Relaxed structures: In0.1875Ga0.8125As0.1875P0.8125/Al0.25Ga0.75P0.5Sb0.5 on GaAs(001)

Each layer is strained to the substrate's lattice, and an alloy is one quasirandom cell.

Bulk Al0.25Ga0.75P0.5Sb0.5, strained in its (001) plane (4 Al, 12 Ga, 8 P and 8 Sb atoms), relaxed in r2SCAN+rVV10:
32
Lattice="7.9917 0 0 0 7.9917 0 0 0 11.756" pbc="T T T"
Ga 4.007 3.995 0.43
Ga 0.004 4.2 0.575
Ga 4.107 7.969 0.587
Al 7.826 7.827 0.724
Sb 5.954 4.033 2.13
Sb 2.055 4.068 2.133
P 5.926 7.897 2.105
Sb 2.024 7.944 2.159
Al 5.989 1.794 3.484
Ga 1.982 2.02 3.686
Ga 5.853 6.131 3.679
Ga 2.191 6.001 3.855
Sb 7.919 1.94 5.23
Sb 4.05 1.976 5.206
Sb 7.965 6.034 5.216
P 4.077 6.066 5.236
Ga 4.147 4.166 6.612
Ga 7.803 3.999 6.776
Ga 4.008 7.873 6.763
Ga 0.009 7.974 6.921
Sb 2.032 4.021 8.132
P 5.918 4.048 8.166
P 2.055 7.933 8.163
P 5.954 7.957 8.16
Al 5.854 1.998 9.416
Ga 5.969 6.012 9.546
Al 2.173 1.827 9.559
Ga 2.004 6.117 9.668
P 4.061 1.94 10.95
P 4.025 6.031 10.94
P 7.945 6.065 10.919
Sb 7.966 1.979 10.969

A superlattice of the two layers (6 Al, 4 As, 37 Ga, 5 In, 30 P and 14 Sb atoms), relaxed in r2SCAN:
96
Lattice="7.9917 0 0 0 7.9917 0 0 0 34.0443" pbc="T T T"
Ga 4.013 4.095 0.636
Ga 3.984 7.909 0.723
Ga 7.987 3.985 0.79
In 0.032 0.025 0.851
P 5.947 3.932 2.007
P 2.058 4.02 2.04
P 5.868 0.081 2.13
P 2.14 7.961 2.199
Ga 2.114 2.03 3.398
Ga 5.879 2.043 3.422
Ga 2.05 5.954 3.469
In 5.97 5.964 3.496
As 0.011 2.087 4.678
P 0.12 5.905 4.812
P 3.984 2.012 4.854
P 3.899 5.991 4.917
Ga 3.973 0.003 6.206
Ga 0.072 4.007 6.177
Ga 3.938 3.997 6.16
In 0.019 7.989 6.218
P 2.027 3.992 7.528
As 5.977 4.007 7.496
P 2.103 7.991 7.634
P 5.889 7.98 7.606
Ga 2.077 2.027 8.846
Ga 5.91 1.99 8.881
Ga 2.039 5.959 8.892
Ga 5.952 5.998 8.926
As 0.019 2.082 10.13
P 3.969 2.017 10.25
P 0.01 5.904 10.158
P 3.985 5.981 10.277
Ga 3.967 0.016 11.559
Ga 0.029 4.019 11.582
Ga 3.976 3.989 11.586
In 0.031 7.966 11.595
P 5.994 3.917 12.835
P 5.884 0.092 12.906
P 2.008 4.008 12.958
P 2.109 7.985 13.01
Ga 5.95 2.023 14.237
Ga 2.049 1.997 14.283
Ga 2.041 5.999 14.31
In 5.961 5.979 14.273
P 4.018 1.998 15.617
As 7.975 1.989 15.643
P 0.086 6.027 15.65
P 3.914 5.989 15.722
Ga 3.985 3.965 16.928
Ga 4.049 0.018 16.988
Ga 0.021 4.078 16.957
Al 7.888 7.932 17.038
P 5.951 7.924 18.401
Sb 5.982 4.022 18.525
Sb 2.004 0 18.574
Sb 2.023 4.02 18.573
Al 5.99 1.776 19.84
Ga 5.883 6.163 20.001
Ga 1.974 2.014 20.14
Ga 2.17 6.007 20.208
P 4.087 6.072 21.549
Sb 7.888 1.933 21.61
Sb 4.073 1.97 21.576
Sb 7.96 6.044 21.571
Ga 4.155 4.178 22.938
Ga 7.791 4.006 23.117
Ga 4.014 7.86 23.098
Ga 0.004 7.969 23.275
Sb 2.032 4.02 24.449
P 5.912 4.051 24.496
P 2.055 7.929 24.481
P 5.952 7.951 24.489
Al 5.854 1.993 25.724
Al 2.166 1.82 25.868
Ga 5.968 6.013 25.854
Ga 1.998 6.119 25.977
P 4.059 1.921 27.238
P 4.027 6.036 27.22
P 7.935 6.068 27.214
Sb 7.959 1.974 27.277
Ga 4.006 3.992 28.417
Ga 7.99 4.207 28.617
Ga 4.118 7.953 28.635
Al 7.798 7.815 28.779
Sb 5.922 4.026 30.124
Sb 2.08 4.094 30.113
Sb 2.019 7.918 30.161
P 5.915 7.877 30.189
Al 5.957 1.824 31.505
Ga 1.998 2.028 31.602
Ga 5.811 6.066 31.733
Ga 2.217 5.996 31.866
Sb 7.957 2.061 33.123
Sb 3.994 1.973 33.191
Sb 7.98 5.94 33.17
P 4.046 6.032 33.321
